Relaxed surfaces of Hf4PdCu (Cmmm)

Miller indices refer to the conventional cell with roughly a = 4.5 Å, b = 11.2 Å, c = 4.5 Å. A slab's termination, or an adsorbate's site, needn't be the most stable one. Unless it was free, the lattice is the bulk crystal's, which may come from another functional.

A (131) slab (4 Cu, 16 Hf and 4 Pd atoms), relaxed in r2SCAN:
24
Lattice="6.3524 0 0 1.5886 7.3822 0 0 0 22.4174" pbc="T T F"
Hf 1.574 0.417 7.569
Hf 4.778 0.384 7.565
Hf 3.202 3.027 7.623
Hf 6.326 3.027 7.644
Cu 1.613 5.429 7.735
Pd 4.74 5.414 7.765
Pd 1.607 3.215 9.803
Cu 4.742 3.26 9.926
Hf 6.357 5.645 9.924
Hf 3.169 5.684 9.952
Hf 3.186 0.909 10.073
Hf 6.339 0.911 10.082
Hf 3.165 3.606 12.345
Hf 6.365 3.605 12.335
Cu 1.609 1.255 12.491
Hf 4.771 6.214 12.465
Hf 1.584 6.252 12.493
Pd 4.745 1.3 12.615
Pd 3.2 6.484 14.653
Cu 6.327 6.469 14.683
Hf 3.15 1.489 14.794
Hf 6.378 1.488 14.773
Hf 4.778 4.098 14.848
Hf 1.574 4.131 14.852

A (131) slab with H added as an adsorbate (4 Cu, 1 H, 16 Hf and 4 Pd atoms), relaxed in r2SCAN with the first 12 atoms held:
25
Lattice="6.3524 0 0 1.5886 7.3822 0 0 0 22.4174" pbc="T T F"
Hf 1.574 0.417 6.319
Hf 4.778 0.384 6.315
Hf 3.202 3.027 6.373
Hf 6.326 3.027 6.394
Cu 1.613 5.429 6.485
Pd 4.74 5.414 6.515
Pd 1.607 3.215 8.553
Cu 4.742 3.26 8.676
Hf 6.357 5.645 8.674
Hf 3.169 5.684 8.702
Hf 3.186 0.909 8.823
Hf 6.339 0.911 8.832
Hf 3.183 3.608 11.079
Hf 6.377 3.609 11.084
Cu 1.561 1.244 11.203
Hf 4.771 6.214 11.232
Pd 4.822 1.276 11.326
Hf 1.6 6.247 11.254
Hf 3.155 1.488 13.436
Pd 3.196 6.472 13.409
Cu 6.355 6.51 13.445
Hf 6.388 1.549 13.58
Hf 1.578 4.128 13.618
Hf 4.799 4.103 13.608
H 6.367 3.277 14.733

A (131) slab with H added as an adsorbate (4 Cu, 1 H, 16 Hf and 4 Pd atoms), relaxed in r2SCAN with the first 12 atoms held:
25
Lattice="6.3524 0 0 1.5886 7.3822 0 0 0 22.4174" pbc="T T F"
Hf 1.574 0.417 6.319
Hf 4.778 0.384 6.315
Hf 3.202 3.027 6.373
Hf 6.326 3.027 6.394
Cu 1.613 5.429 6.485
Pd 4.74 5.414 6.515
Pd 1.607 3.215 8.553
Cu 4.742 3.26 8.676
Hf 6.357 5.645 8.674
Hf 3.169 5.684 8.702
Hf 3.186 0.909 8.823
Hf 6.339 0.911 8.832
Hf 3.161 3.623 11.101
Hf 6.366 3.617 11.1
Cu 1.609 1.272 11.214
Hf 4.772 6.224 11.227
Hf 1.578 6.268 11.25
Pd 4.74 1.322 11.337
Pd 3.204 6.421 13.414
Cu 6.322 6.464 13.427
Hf 6.359 1.447 13.499
Hf 3.163 1.456 13.527
Hf 1.581 4.131 13.622
Hf 4.77 4.066 13.604
H 1.574 2.288 14.556

A (131) slab with N added as an adsorbate (4 Cu, 16 Hf, 1 N and 4 Pd atoms), relaxed in r2SCAN with the first 12 atoms held:
25
Lattice="6.3524 0 0 1.5886 7.3822 0 0 0 22.4174" pbc="T T F"
Hf 1.574 0.417 6.319
Hf 4.778 0.384 6.315
Hf 3.202 3.027 6.373
Hf 6.326 3.027 6.394
Cu 1.613 5.429 6.485
Pd 4.74 5.414 6.515
Pd 1.607 3.215 8.553
Cu 4.742 3.26 8.676
Hf 6.357 5.645 8.674
Hf 3.169 5.684 8.702
Hf 3.186 0.909 8.823
Hf 6.339 0.911 8.832
Hf 3.178 3.586 11.127
Hf 6.357 3.598 11.113
Cu 1.595 1.241 11.219
Pd 4.764 1.192 11.237
Hf 1.601 6.243 11.239
Hf 4.756 6.222 11.231
Cu 6.367 6.442 13.395
Pd 3.177 6.512 13.415
Hf 3.186 1.465 13.571
Hf 6.355 1.476 13.569
Hf 1.581 4.179 13.564
Hf 4.783 4.167 13.679
N 4.767 2.302 14.51

A (131) slab with N added as an adsorbate (4 Cu, 16 Hf, 1 N and 4 Pd atoms), relaxed in r2SCAN with the first 12 atoms held:
25
Lattice="6.3524 0 0 1.5886 7.3822 0 0 0 22.4174" pbc="T T F"
Hf 1.574 0.417 6.319
Hf 4.778 0.384 6.315
Hf 3.202 3.027 6.373
Hf 6.326 3.027 6.394
Cu 1.613 5.429 6.485
Pd 4.74 5.414 6.515
Pd 1.607 3.215 8.553
Cu 4.742 3.26 8.676
Hf 6.357 5.645 8.674
Hf 3.169 5.684 8.702
Hf 3.186 0.909 8.823
Hf 6.339 0.911 8.832
Hf 6.4 3.624 11.041
Hf 3.194 3.598 11.071
Cu 1.479 1.255 11.245
Hf 4.775 6.217 11.21
Pd 4.96 1.317 11.321
Hf 1.612 6.242 11.271
Hf 3.173 1.428 13.291
Cu 6.275 6.467 13.431
Pd 3.312 6.454 13.503
Hf 6.38 1.291 13.688
Hf 4.737 4.132 13.676
Hf 1.683 4.224 13.698
N 6.417 3.173 14.302
